Relaxed crystal structures

Mg2InN (P-3m1), relaxed in r2SCAN:
{"group": "P-3m1", "cell": {"a": 3.434, "c": 12.687}, "sites": [["Mg", "2d", "1/3", "2/3", 0.0708], ["Mg", "2c", 0, 0, 0.2247], ["In", "2d", "1/3", "2/3", 0.4073], ["N", "2d", "1/3", "2/3", 0.8857]]}
